Relaxed surfaces of SbAs3O6 (P212121)

Miller indices refer to the conventional cell with roughly a = 4.7 Å, b = 12.6 Å, c = 10.4 Å. A slab's termination, or an adsorbate's site, needn't be the most stable one. Unless it was free, the lattice is the bulk crystal's, which may come from another functional.

A (110) slab (36 As, 72 O and 12 Sb atoms), relaxed in r2SCAN+rVV10:
120
Lattice="10.4632 0 0 0 13.378 0 0 0 25.9826" pbc="T T F"
As 2.145 5.858 7.088
As 7.342 6.108 7.142
As 0.382 12.649 7.074
O 5.695 5.432 7.304
O 1.915 11.724 7.264
Sb 5.644 12.936 7.281
O 0.663 4.973 7.474
O 7.401 11.985 7.503
O 0.858 0.7 8.001
As 3.063 2.114 8.014
O 1.911 7.359 8.032
O 4.512 11.42 8.006
O 3.554 0.329 8.107
As 10.086 8.892 8.139
O 3.2 4.919 8.214
O 9.559 7.201 8.223
O 6.943 7.547 8.17
Sb 4.819 8.8 8.158
O 8.17 4.99 8.279
As 8.183 2.223 8.401
O 9.961 11.755 8.361
O 4.719 2.558 8.602
As 2.967 12.054 8.672
O 8.778 0.593 8.924
As 4.807 5.35 8.89
Sb 9.973 5.397 9.025
O 8.591 9.509 8.974
As 8.325 12.165 9.001
O 6.082 0.265 9.064
O 9.701 2.9 9.106
O 4.463 7.07 9.137
O 3.201 9.386 9.191
O 2.204 2.3 9.552
O 0.607 8.937 9.641
As 2.167 8.049 9.734
As 7.511 8.321 9.737
O 6.039 9.344 9.668
O 7.109 2.561 9.799
Sb 0.421 1.404 9.858
As 5.534 1.705 9.979
As 2.266 4.218 11.547
O 0.728 3.271 11.639
As 0.455 10.979 11.593
Sb 5.62 11.093 11.591
As 7.357 4.5 11.762
O 1.984 10.036 11.794
O 5.732 3.691 11.856
O 7.398 10.187 11.851
As 3.088 0.342 12.64
O 3.219 3.117 12.605
O 8.292 3.206 12.572
As 9.987 7.162 12.611
O 4.543 9.669 12.582
As 8.216 0.549 12.724
O 9.43 5.469 12.654
Sb 4.866 7.189 12.667
O 9.941 9.982 12.742
O 1.022 12.244 12.717
O 1.594 5.343 12.793
O 3.638 11.975 12.885
O 8.87 12.265 13.098
O 4.709 0.88 13.24
O 6.826 5.519 13.189
Sb 10.098 3.673 13.315
O 4.199 5.394 13.329
As 2.985 10.313 13.259
As 8.319 10.52 13.342
O 6.253 11.997 13.265
O 9.774 1.194 13.401
As 4.755 3.7 13.372
O 3.061 7.657 13.41
O 8.45 7.746 13.378
O 2.167 0.676 14.132
O 0.501 7.171 14.126
O 7.215 0.827 14.188
As 2.125 6.362 14.221
O 5.96 7.592 14.343
As 7.498 6.645 14.435
Sb 0.388 13.148 14.392
As 5.687 13.262 14.389
As 0.303 9.157 16.004
Sb 5.653 9.458 16.124
As 2.28 2.541 16.246
As 7.399 2.813 16.249
O 1.877 8.301 16.183
O 0.808 1.519 16.315
O 5.839 1.925 16.341
O 7.436 8.562 16.431
O 8.433 1.477 16.792
O 9.695 3.792 16.846
O 4.469 7.963 16.877
O 0.85 10.598 16.919
O 3.36 1.353 17.009
Sb 4.741 5.466 16.958
As 3.094 12.075 16.982
As 10.039 5.512 17.093
O 3.546 10.269 17.059
As 8.198 12.186 17.311
O 9.95 8.304 17.38
As 2.951 8.64 17.582
O 4.73 12.485 17.621
O 2.938 5.873 17.704
As 4.854 1.97 17.844
Sb 10.051 2.062 17.825
O 1.711 3.315 17.812
O 4.328 3.661 17.759
O 8.432 5.944 17.769
O 8.786 10.533 17.876
O 7.143 3.503 17.95
As 8.295 8.748 17.969
O 6.09 10.162 17.981
O 9.744 12.82 17.977
O 5.895 5.889 18.509
O 2.169 12.255 18.48
O 0.464 5.43 18.679
Sb 0.412 11.304 18.702
O 7.147 12.516 18.719
As 2.11 4.755 18.841
As 7.377 5.004 18.894
As 5.613 11.591 18.909

A (012) slab (36 As, 72 O and 12 Sb atoms), relaxed in r2SCAN+rVV10 with the first 42 atoms held:
120
Lattice="4.7367 0 0 0 27.1222 0 0 0 28.6791" pbc="T T F"
O 3.157 0.847 11.886
O 0.789 16.467 11.967
As 2.121 20.582 12.127
O 0.746 2.838 12.204
O 0.842 5.416 12.178
Sb 2.135 6.957 12.208
O 1.526 18.902 12.209
O 0.748 8.31 12.833
O 0.683 21.445 12.803
As 4.415 14.183 12.854
As 4.445 0.437 13.054
As 0.247 4.178 13.316
Sb 0.233 17.842 13.327
O 3.99 23.704 13.46
O 3.948 10.36 13.578
O 3.989 15.557 13.949
O 3.515 13.108 14.014
As 2.66 11.48 14.107
As 2.69 24.77 14.098
O 3.59 26.35 14.147
O 4.053 1.719 14.275
O 1.685 4.053 14.404
O 1.222 6.544 14.532
As 0.321 8.124 14.581
As 0.292 21.413 14.572
O 1.621 17.336 14.73
O 1.147 19.786 14.666
O 1.579 22.533 15.101
O 1.622 9.189 15.219
As 2.616 1.593 15.363
Sb 2.602 15.052 15.352
As 2.076 5.334 15.625
As 2.047 18.711 15.825
O 3.116 24.584 15.846
O 3.052 11.449 15.877
O 3.211 0.356 16.501
O 3.115 2.934 16.475
O 3.894 13.991 16.47
Sb 4.503 25.937 16.471
As 4.489 12.312 16.552
O 3.157 16.427 16.712
O 0.789 4.924 16.793
O 1.446 3.033 7.489
O 0.353 16.508 7.682
O 0.73 0.128 7.779
Sb 1.689 17.986 7.825
As 4.127 26.061 7.803
O 0.97 5.833 8.03
As 4.025 12.371 7.954
O 0.42 13.738 8.105
O 0.633 19.63 8.056
As 2.107 4.485 8.288
O 0.032 8.242 8.482
Sb 0.201 1.905 8.589
O 0.064 22.001 8.742
O 0.022 24.654 8.771
As 3.577 9.474 8.966
O 4.71 10.962 8.955
As 0.028 15.311 8.968
As 3.574 23.232 8.967
O 2.873 12.958 9.143
O 3.425 26.957 9.173
As 0.198 6.708 9.426
As 0.153 20.404 9.598
O 1.632 15.332 9.775
O 1.673 17.935 9.764
O 1.297 4.06 9.866
O 1.505 1.522 10.106
O 1.671 7.225 10.298
O 1.712 20.859 10.391
O 3.683 9.187 10.734
As 2.265 13.01 10.794
O 3.473 23.2 10.766
Sb 2.355 26.541 10.754
As 2.21 16.666 10.899
As 2.107 2.965 11.062
O 3.29 11.795 11.544
O 3.157 14.382 11.613
O 4.001 25.608 11.596
Sb 0.052 10.472 11.76
As 4.707 24.002 11.801
As 2.339 8.891 16.878
Sb 2.42 22.422 16.919
O 1.633 7.286 17.083
O 0.789 18.511 17.066
O 0.921 21.099 17.136
As 4.476 2.807 17.617
As 4.578 16.228 17.781
Sb 4.724 6.353 17.925
O 1.104 9.693 17.913
As 4.634 19.884 17.885
O 1.314 23.706 17.945
O 4.08 12.034 18.288
O 4.039 25.669 18.381
O 3.873 4.25 18.573
O 3.666 1.711 18.813
O 4.042 14.958 18.915
O 4 17.562 18.904
As 2.521 12.49 19.081
As 2.566 26.186 19.253
O 1.057 5.937 19.506
O 0.504 19.936 19.536
As 1.206 9.662 19.712
As 2.397 17.583 19.711
O 2.342 21.932 19.724
As 1.209 23.42 19.713
O 2.39 8.24 19.908
O 2.433 10.893 19.937
Sb 2.57 3.866 20.09
O 2.4 24.652 20.197
As 4.475 1.286 20.391
O 3.002 13.264 20.623
O 2.788 19.156 20.574
O 3.338 27.06 20.649
As 1.656 20.523 20.725
O 3.098 5.644 20.9
As 1.758 6.832 20.876
Sb 4.058 14.907 20.854
O 2.721 16.385 20.998
O 3.814 2.738 21.19

A (012) slab (60 As, 120 O and 20 Sb atoms), relaxed in r2SCAN+rVV10 with the first 42 atoms held:
200
Lattice="4.7367 0 0 0 27.1222 0 0 0 38.3323" pbc="T T F"
O 3.157 16.427 16.712
O 0.789 4.924 16.793
O 1.526 7.36 17.036
As 2.121 9.039 16.954
O 0.746 18.417 17.031
O 0.842 20.995 17.004
Sb 2.135 22.536 17.034
O 0.683 9.902 17.629
As 4.415 2.64 17.681
O 0.748 23.89 17.66
As 4.445 16.016 17.881
As 0.247 19.757 18.143
Sb 0.233 6.299 18.154
O 3.99 12.161 18.287
O 3.948 25.94 18.405
O 3.515 1.565 18.84
O 3.989 4.015 18.776
As 2.69 13.227 18.925
As 2.66 27.06 18.934
O 3.59 14.807 18.974
O 4.053 17.298 19.101
O 1.685 19.632 19.231
As 0.292 9.87 19.399
O 1.222 22.124 19.358
As 0.321 23.703 19.408
O 1.147 8.243 19.492
O 1.621 5.793 19.556
O 1.579 10.99 19.927
O 1.622 24.769 20.046
Sb 2.602 3.509 20.179
As 2.616 17.173 20.19
As 2.076 20.914 20.451
As 2.047 7.168 20.651
O 3.116 13.041 20.672
O 3.052 27.028 20.703
O 3.894 2.448 21.297
Sb 4.503 14.394 21.298
O 3.211 15.935 21.328
O 3.115 18.513 21.301
As 4.489 0.769 21.378
O 3.157 4.884 21.539
O 0.789 20.504 21.62
O 1.419 2.976 7.505
O 0.51 16.382 7.661
O 0.603 0.138 7.79
As 3.96 26.121 7.845
Sb 1.683 17.971 7.869
O 0.931 5.769 7.996
As 4.025 12.301 8.002
O 0.441 19.494 8.074
O 0.441 13.653 8.181
As 2.082 4.439 8.281
O 4.659 8.167 8.399
Sb 0.113 1.921 8.602
O 4.652 21.968 8.617
O 4.623 24.663 8.716
As 3.448 23.234 8.864
As 3.548 9.429 9.005
O 4.722 10.878 8.967
As 0.098 15.247 8.99
O 2.859 12.836 9.198
O 3.357 27.015 9.273
As 0.163 6.674 9.374
As 0.006 20.409 9.54
O 1.693 15.244 9.84
O 1.642 17.853 9.812
O 1.281 4.028 9.866
O 1.351 1.493 10.165
O 1.648 7.255 10.196
O 1.601 20.837 10.25
O 3.782 9.056 10.748
O 3.349 23.18 10.656
Sb 2.192 26.512 10.782
As 2.398 12.969 10.897
As 2.323 16.59 10.879
As 2.009 2.918 11.104
O 3.601 14.216 11.503
O 3.217 11.569 11.551
O 3.852 25.59 11.56
As 4.55 23.987 11.739
Sb 0.099 10.39 11.789
As 2.166 20.663 11.952
O 2.81 0.724 12.141
O 0.933 5.45 12.106
Sb 2.172 6.975 12.081
O 1.007 16.425 12.085
O 0.619 2.913 12.223
O 1.788 18.954 12.199
O 0.71 21.431 12.749
O 0.831 8.341 12.825
As 4.56 14.132 13.007
As 4.322 0.447 13.06
Sb 0.416 17.947 13.23
As 0.267 4.32 13.296
O 3.761 23.61 13.331
O 4.035 10.273 13.645
O 3.477 13.013 13.932
O 3.899 15.526 13.925
As 2.707 11.364 14.122
As 2.658 24.761 14.142
O 3.781 26.213 14.158
O 3.978 1.689 14.318
O 1.68 4.059 14.397
O 1.316 6.552 14.506
As 0.323 21.401 14.515
As 0.367 8.101 14.567
O 1.683 17.369 14.737
O 1.207 19.803 14.662
O 1.563 22.567 15.091
O 1.637 9.188 15.222
Sb 2.55 15.092 15.349
As 2.549 1.585 15.406
As 2.097 5.323 15.631
O 3.064 11.407 15.894
As 2.077 18.728 15.855
O 3.171 24.527 15.854
O 3.853 13.975 16.431
O 3.135 0.293 16.48
O 3.084 2.915 16.504
As 4.481 12.317 16.549
Sb 4.518 25.935 16.477
O 0.716 6.893 21.828
As 2.113 24.614 21.784
O 0.767 9.515 21.852
Sb 2.15 10.996 21.855
O 1.485 22.955 21.901
O 0.695 25.523 22.438
O 0.803 12.403 22.479
As 4.445 18.202 22.478
As 4.466 4.485 22.701
As 0.18 8.223 22.926
Sb 0.181 21.838 22.983
O 4.005 0.62 23.11
O 3.931 14.364 23.242
O 4.051 19.561 23.595
O 3.576 17.127 23.67
As 2.736 1.707 23.766
O 3.684 3.256 23.826
As 2.691 15.529 23.818
O 4.049 5.749 23.936
O 1.61 8.119 24.015
O 1.413 10.717 24.174
As 0.289 12.169 24.19
As 0.339 25.566 24.21
O 1.531 21.404 24.407
O 1.108 23.917 24.4
O 1.667 26.657 24.687
As 2.636 5.488 25.036
O 1.393 13.321 25.001
Sb 2.785 18.983 25.103
As 1.953 9.361 25.272
As 2.192 22.798 25.325
O 3.2 1.467 25.507
O 3.078 15.499 25.584
O 2.987 6.895 26.109
O 4.156 17.976 26.134
O 3.301 4.358 26.227
O 0.442 9.083 26.191
O 3.375 20.505 26.247
Sb 4.541 2.833 26.252
As 4.534 16.267 26.38
Sb 2.468 26.54 26.543
As 2.182 12.943 26.593
O 1.483 11.34 26.773
O 1.232 22.714 26.829
O 0.849 25.362 26.781
As 4.377 6.89 27.228
As 0.029 23.961 27.436
As 4.691 20.34 27.453
O 1.414 0.752 27.585
Sb 4.56 10.418 27.55
O 0.981 13.75 27.677
O 4.016 2.553 28.137
O 3.969 16.093 28.083
O 3.72 8.315 28.167
O 3.649 5.78 28.466
O 4.01 19.077 28.521
O 4.062 21.687 28.493
As 2.374 16.521 28.792
As 2.532 3.133 28.958
O 0.988 9.915 29.059
O 0.49 24.094 29.135
As 1.18 0.379 29.328
As 2.466 21.683 29.343
O 2.354 26.053 29.365
As 1.08 13.697 29.469
O 2.255 12.267 29.616
Sb 2.481 7.887 29.731
O 2.283 14.962 29.715
O 2.291 1.64 29.933
As 4.45 5.369 30.051
O 2.809 23.277 30.151
O 3.299 4.039 30.336
O 2.809 17.436 30.259
As 1.657 24.629 30.33
O 2.972 9.67 30.543
As 1.592 10.809 30.487
Sb 4.051 18.96 30.463
O 2.878 20.548 30.672
O 3.787 6.831 30.827

A (120) slab (36 As, 72 O and 12 Sb atoms), relaxed in r2SCAN+rVV10 with the first 45 atoms held:
120
Lattice="10.4632 0 0 0 15.6933 0 0 0 27.3191" pbc="T T F"
O 4.529 11.326 11.547
O 3.05 9.119 11.804
O 9.953 11.591 11.829
O 8.475 9.269 11.864
As 2.13 7.681 12.33
O 0.51 8.485 12.447
As 2.988 11.743 12.398
O 1.018 13.787 12.435
As 7.475 7.896 12.456
O 3.643 13.433 12.549
O 5.935 8.828 12.627
As 8.333 11.922 12.571
O 0.703 2.576 12.74
O 8.874 13.664 12.818
As 3.101 15.175 12.796
O 5.742 2.92 12.919
As 2.244 3.508 12.91
O 6.25 13.31 12.931
As 7.362 3.723 13.036
As 8.219 15.355 12.968
O 3.243 2.136 13.503
O 4.722 15.506 13.537
O 8.282 2.285 13.562
O 9.76 0.078 13.819
O 9.445 4.447 14.274
Sb 0.396 14.131 14.317
O 2.181 15.059 14.322
As 4.786 2.479 14.388
As 5.677 14.212 14.36
Sb 10.067 2.542 14.454
O 1.589 4.112 14.497
O 7.22 15.157 14.45
O 6.82 4.433 14.646
Sb 4.835 6.003 14.689
O 1.988 9.081 14.693
As 10.018 6.066 14.755
O 7.413 9.179 14.82
As 0.446 10.027 14.783
Sb 5.628 10.107 14.826
O 4.213 4.098 14.868
O 4.529 8.467 15.324
O 3.05 6.26 15.581
O 8.475 6.409 15.64
O 9.953 8.732 15.605
As 2.13 4.822 16.106
O 2.005 15.11 6.881
As 0.422 0.239 7.053
O 7.463 15.214 7.215
Sb 5.658 0.361 7.393
O 4.55 14.395 7.538
O 10.01 14.576 7.872
As 2.995 14.702 8.324
O 0.836 1.206 8.476
As 8.402 14.718 8.639
O 3.534 0.674 8.77
As 3.066 2.467 8.929
O 0.654 5.348 9.04
O 5.721 5.812 9.111
As 2.129 6.312 9.144
O 6.135 0.406 9.302
As 8.206 2.364 9.293
As 7.354 6.55 9.276
O 8.797 0.628 9.432
O 4.726 2.719 9.626
O 3.219 4.996 9.738
O 8.223 5.091 9.831
O 9.687 2.842 10.186
O 2.164 2.344 10.45
Sb 0.465 1.267 10.469
As 5.55 1.461 10.627
As 4.782 5.331 10.578
O 9.418 7.251 10.559
O 7.124 2.344 10.718
Sb 10.016 5.324 10.711
O 1.588 7.021 10.706
O 6.814 7.323 10.849
Sb 4.833 8.828 10.91
O 1.996 11.938 10.909
As 10.009 8.878 10.968
O 7.403 12.031 11.049
As 0.466 12.867 11.016
O 4.221 6.937 11.123
Sb 5.637 12.954 11.099
As 7.421 5.071 16.223
O 0.523 5.622 16.23
As 2.998 8.876 16.177
O 1.012 10.914 16.22
As 8.326 9.023 16.349
O 3.637 10.58 16.315
O 5.927 5.998 16.379
O 5.757 0.066 16.65
As 3.101 12.324 16.598
O 0.723 15.386 16.648
As 7.359 0.907 16.713
O 6.247 10.433 16.728
O 8.882 10.782 16.675
As 8.204 12.475 16.803
As 2.245 0.62 16.888
O 4.738 12.632 17.321
O 3.305 14.916 17.271
O 8.29 15.224 17.321
O 9.755 12.919 17.609
O 9.59 1.738 17.967
Sb 0.39 11.277 18.041
As 5.687 11.335 18.144
O 2.172 12.189 18.114
As 4.86 15.252 18.13
O 6.854 1.733 18.281
O 7.216 12.275 18.29
Sb 10.025 15.487 18.313
Sb 4.752 3.065 18.511
O 1.647 0.946 18.585
O 4.264 1.162 18.646
As 10.03 3.274 18.748
O 2.958 3.3 19.382
O 8.459 3.554 19.558
As 7.375 2.183 19.965
As 2.105 1.918 20.083
O 0.458 2.612 20.182
O 5.866 3.075 20.169

A (010) slab (12 As, 24 O and 4 Sb atoms), relaxed in r2SCAN+rVV10 with the first 16 atoms held:
40
Lattice="4.7367 0 0 0 10.4632 0 0 0 25.4512" pbc="T T F"
As 2.076 2.13 10.962
Sb 0.233 4.835 11.048
As 0.247 10.018 11.138
As 2.047 7.475 11.21
O 1.685 0.51 11.674
O 0.789 3.05 11.792
O 0.746 8.475 11.946
O 1.621 5.935 12.055
O 3.989 4.529 13.396
O 3.115 1.988 13.505
O 3.157 7.413 13.66
O 4.053 9.953 13.777
As 4.415 2.988 14.242
As 2.616 0.446 14.313
Sb 2.602 5.628 14.403
As 4.445 8.333 14.489
O 0.56 0.672 7.179
O 1.533 3.195 7.228
O 1.417 8.24 7.351
O 0.534 5.687 7.561
As 0.263 2.204 8.014
As 2.014 4.745 7.993
Sb 1.969 10.023 8.057
As 0.21 7.305 8.256
O 1.207 1.576 9.436
O 1.557 4.222 9.638
O 0.869 9.422 9.58
O 1.12 6.818 9.778
O 3.489 3.645 15.673
O 3.925 6.241 15.813
O 3.237 1.041 15.871
O 3.575 8.887 16.015
As 2.578 3.158 17.195
Sb 4.337 0.44 17.394
As 2.631 8.259 17.437
As 4.383 5.718 17.458
O 2.903 4.776 17.89
O 3.785 2.224 18.1
O 3.901 7.269 18.223
O 2.928 9.791 18.272

A (011) slab (24 As, 48 O and 8 Sb atoms), relaxed in r2SCAN+rVV10 with the first 32 atoms held:
80
Lattice="4.7367 0 0 0 16.3099 0 0 0 29.7657" pbc="T T F"
O 0.748 13.847 11.839
O 3.948 16.026 11.944
As 2.66 0.943 12.117
O 0.842 10.889 12.069
Sb 2.602 4.723 12.25
O 0.746 8.434 12.858
O 3.157 6.438 13.142
As 0.247 10.043 13.523
O 3.894 4.04 13.632
As 0.321 14.187 13.563
O 3.052 1.436 13.817
O 1.622 15.393 13.857
O 1.222 12.663 13.984
As 4.489 2.46 14.206
As 4.445 6.392 14.38
O 1.685 10.246 14.599
O 4.053 7.978 15.166
As 2.076 11.831 15.386
As 2.121 15.763 15.559
O 3.59 5.56 15.782
O 0.683 0.477 15.949
O 3.99 2.83 15.908
O 1.526 14.183 16.134
As 2.69 4.037 16.202
As 2.616 8.18 16.243
O 0.789 11.785 16.623
O 3.115 9.79 16.908
Sb 0.233 13.501 17.516
As 0.292 0.971 17.648
O 3.211 7.335 17.696
O 1.579 2.197 17.822
O 3.116 4.376 17.927
O 0.189 15.587 7.481
As 4.17 0.945 7.57
O 0.873 2.056 7.598
O 0.156 12.842 7.648
As 1.788 3.632 7.744
As 3.723 14.175 7.768
O 0.901 10.305 7.904
O 1.458 7.554 8.057
O 0.602 4.83 8.366
As 2.056 9.129 8.593
As 0.164 11.574 8.955
O 3.879 0.779 9.31
Sb 0.232 6.576 9.329
O 2.483 3.311 9.352
O 3.741 14.308 9.555
O 1.658 12.164 9.724
As 4.155 3.159 10.037
O 1.147 9.031 10.181
Sb 0.282 15.637 10.285
O 4.046 4.776 10.876
O 1.563 6.617 10.923
O 3.571 2.391 11.558
As 2.022 8.257 11.582
Sb 2.101 12.321 11.641
Sb 4.47 5.902 18.125
As 4.39 9.967 18.183
O 1.202 15.832 18.208
O 3.931 11.606 18.843
O 1.678 13.448 18.89
Sb 2.651 2.586 19.481
O 3.515 9.193 19.585
As 1.787 15.064 19.729
O 4.026 6.06 20.042
O 1.373 3.915 20.211
Sb 2.6 11.647 20.437
O 0.114 14.912 20.414
O 1.511 1.135 20.456
As 2.532 6.65 20.811
As 4.424 9.095 21.173
O 2.971 13.394 21.4
O 3.826 10.669 21.708
O 3.27 7.919 21.862
As 1.355 4.049 21.998
As 4.156 14.591 22.021
O 2.525 5.382 22.117
As 1.802 0.969 22.195
O 3.241 16.168 22.167
O 2.557 2.636 22.285

A (100) slab (36 As, 72 O and 12 Sb atoms), relaxed in r2SCAN+rVV10:
120
Lattice="10.4632 0 0 0 12.5114 0 0 0 28.0236" pbc="T T F"
As 3.053 1.39 6.994
As 0.349 10.876 7.172
Sb 5.662 11.242 7.188
O 4.689 2.044 7.336
As 8.292 1.488 7.429
O 0.811 0.019 7.564
O 1.897 10.079 7.638
O 3.525 12.235 7.607
O 7.406 10.442 7.762
O 9.731 2.413 7.86
O 2.232 2.08 8.399
O 7.118 2.427 8.424
O 4.514 10.092 8.404
O 6.033 0.041 8.598
O 8.738 0.238 8.651
O 9.939 10.445 8.689
As 2.968 10.923 8.787
As 5.531 1.734 8.912
Sb 0.466 1.364 9.07
As 8.303 11.036 9.171
As 7.401 4.919 9.495
Sb 4.858 7.699 9.521
As 10.052 7.754 9.462
As 2.255 4.628 9.568
O 5.73 4.274 9.831
O 8.494 8.552 9.95
O 0.752 3.754 10.036
O 9.483 6.178 10.061
O 3.086 8.481 10.061
O 1.629 6.092 10.431
O 6.851 6.431 10.403
O 8.27 4.053 10.799
O 3.284 3.926 10.869
O 4.254 6.335 10.854
O 0.521 8.321 10.9
O 5.976 8.723 10.874
As 4.838 4.72 11.341
As 2.139 7.623 11.317
As 7.513 7.862 11.289
Sb 10.062 4.763 11.375
As 3.11 1.358 11.935
As 0.439 10.979 11.912
Sb 5.632 11.069 11.915
As 8.201 1.604 11.952
O 4.739 2.053 12.313
O 9.754 2.451 12.35
O 1.984 10.164 12.389
O 1.027 0.038 12.516
O 7.403 10.307 12.492
O 8.869 0.164 12.84
O 3.643 12.332 12.793
O 2.19 2.197 13.217
O 6.244 12.466 13.225
O 7.227 2.345 13.27
O 4.52 10.055 13.292
O 9.958 10.445 13.357
As 2.973 10.903 13.699
As 8.337 11.162 13.747
Sb 0.393 1.476 13.77
As 5.678 1.555 13.777
As 10.017 7.811 14.247
As 2.259 4.647 14.325
As 7.358 4.906 14.276
Sb 4.839 7.732 14.254
O 0.711 3.8 14.732
O 5.737 4.189 14.666
O 9.451 6.211 14.798
O 3.041 8.452 14.806
O 8.467 8.601 14.753
O 1.588 6.076 15.23
O 6.826 6.42 15.184
O 8.291 4.051 15.532
O 4.204 6.293 15.508
O 3.247 3.908 15.635
O 0.492 8.309 15.711
O 5.941 8.707 15.674
As 4.793 4.724 16.112
Sb 10.063 4.813 16.108
As 2.122 7.614 16.089
As 7.493 7.86 16.072
Sb 5.633 11.019 16.649
As 3.092 1.367 16.707
As 8.182 1.606 16.735
As 0.394 10.976 16.683
O 4.71 2.065 17.124
O 9.719 2.467 17.15
O 0.977 0.08 17.17
O 1.947 10.182 17.154
O 7.425 10.309 17.224
O 8.844 0.175 17.62
O 3.603 12.348 17.592
O 2.145 2.225 17.963
O 4.48 10.01 17.987
O 6.212 12.433 17.962
O 7.201 2.296 18.074
O 9.965 10.53 18.192
Sb 0.373 1.444 18.503
As 2.976 10.884 18.455
As 8.294 11.175 18.529
As 5.643 1.498 18.561
As 7.392 4.78 18.852
Sb 4.766 7.62 18.954
As 10.164 7.99 19.111
As 2.264 4.667 19.237
O 5.756 4.189 19.335
O 9.662 6.297 19.426
O 6.957 6.494 19.373
O 0.717 3.836 19.619
O 3 8.335 19.625
O 8.577 8.682 19.6
O 5.964 8.668 20.163
O 8.289 4.186 20.261
O 3.335 3.823 20.386
O 1.707 5.979 20.417
O 4.42 6.274 20.459
As 7.403 7.744 20.594
O 0.542 8.299 20.688
Sb 10.033 4.986 20.836
As 4.883 4.62 20.852
As 2.178 7.646 21.03

A (111) slab (36 As, 72 O and 12 Sb atoms), relaxed in r2SCAN+rVV10 with the first 55 atoms held:
120
Lattice="11.4854 0 0 1.9534 13.2346 0 0 0 28.9099" pbc="T T F"
Sb 8.216 9.379 11.628
As 10.493 6.361 11.746
O 6.36 10.157 11.653
O 11.311 12.04 11.923
O 4.266 3.422 11.995
O 7.116 7.746 12.039
As 4.991 9.114 12.133
O 6.95 3.235 12.175
As 7.392 5.998 12.259
O 7.995 0.779 12.807
O 9.647 7.634 12.772
O 10.8 5.071 12.943
As 3.234 12.348 13.033
As 10.286 2.434 13.076
O 2.286 4.681 13.265
O 12.164 7.169 13.464
O 10.511 0.718 13.638
As 7.227 2.173 13.611
O 8.645 9.772 13.58
As 1.445 8.764 13.69
O 1.771 11.544 13.724
As 11.619 12.318 13.661
As 3.865 5.4 13.774
O 11.32 9.587 13.782
O 4.434 11.229 13.801
O 8.839 2.878 14.047
O 1.557 0.354 14.284
O 11.513 2.899 14.32
As 9.873 8.638 14.272
Sb 12.197 5.369 14.36
O 2.897 6.58 14.764
O 4.239 4.183 15.044
As 3.681 1.49 15.054
Sb 7.961 11.741 15.07
O 6.902 4.383 15.299
O 1.723 8.714 15.475
O 6.387 10.524 15.508
O 5.776 12.944 15.5
Sb 0.457 1.387 15.615
As 4.808 11.404 15.551
Sb 6.262 7.972 15.707
O 4.407 8.75 15.732
As 8.54 4.954 15.825
O 9.358 10.633 16.003
O 2.313 2.015 16.074
O 5.162 6.339 16.118
As 3.038 7.708 16.212
O 4.996 1.828 16.255
As 5.439 4.591 16.338
O 7.694 6.227 16.851
O 7.995 12.606 16.886
O 8.847 3.664 17.022
As 12.766 10.941 17.112
As 8.332 1.027 17.155
O 11.817 3.274 17.344
O 10.074 6.45 6.916
Sb 9.909 8.343 7.517
O 11.41 2.181 7.72
As 1.882 8.077 7.931
O 11.762 8.837 7.852
As 9.281 5.68 8.363
As 0.578 3.738 8.546
As 3.216 0.717 8.832
O 1.502 6.629 8.844
O 10.569 4.618 8.995
O 1.483 0.245 9.123
As 11.395 1.098 9.133
O 9.506 7.318 9.169
O 4.199 6.022 9.324
O 2.403 8.898 9.456
As 5.711 6.821 9.715
As 3.25 10.478 9.745
O 10.517 11.451 9.701
O 3.301 2.138 9.834
O 5.934 12.713 9.914
O 0.446 2.613 10.023
O 1.726 11.372 10.072
O 2 4.513 10.424
Sb 2.604 6.379 10.484
O 4.869 8.126 10.608
As 11.679 10.618 10.633
Sb 9.825 13.222 10.847
As 5.634 3.029 10.951
O 6.159 5.628 11.01
O 5.676 1.19 11.199
O 8.869 5.725 11.249
O 8.264 12.029 11.299
Sb 2.358 2.902 11.481
O 3.645 10.168 11.461
As 6.698 12.907 11.52
O 10.344 5.707 17.478
O 6.663 8.392 17.64
As 5.314 0.784 17.691
As 1.924 4.001 17.837
As 10.917 7.334 17.833
As 9.647 10.961 17.761
O 10.524 12.575 17.772
O 9.318 8.14 17.884
O 11.313 10.234 17.92
O 2.412 9.829 18.035
O 13.247 12.381 18.046
O 6.894 1.496 18.131
O 9.578 1.543 18.342
As 7.814 7.25 18.334
Sb 10.229 3.902 18.44
O 2.549 2.814 18.989
As 2.06 1.096 19.105
O 1.07 4.983 19.134
Sb 4.734 10.845 19.08
O 2.231 7.398 19.351
Sb 10.418 0.095 19.514
O 11.059 7.107 19.648
O 0.403 1.394 19.7
As 2.274 9.154 19.743
O 4.03 9.212 19.941
O 3.418 11.906 20.24
As 1.066 6.361 20.258
O 5.869 11.524 20.58
O 2.864 0.883 20.704
As 4.648 12.501 21.452
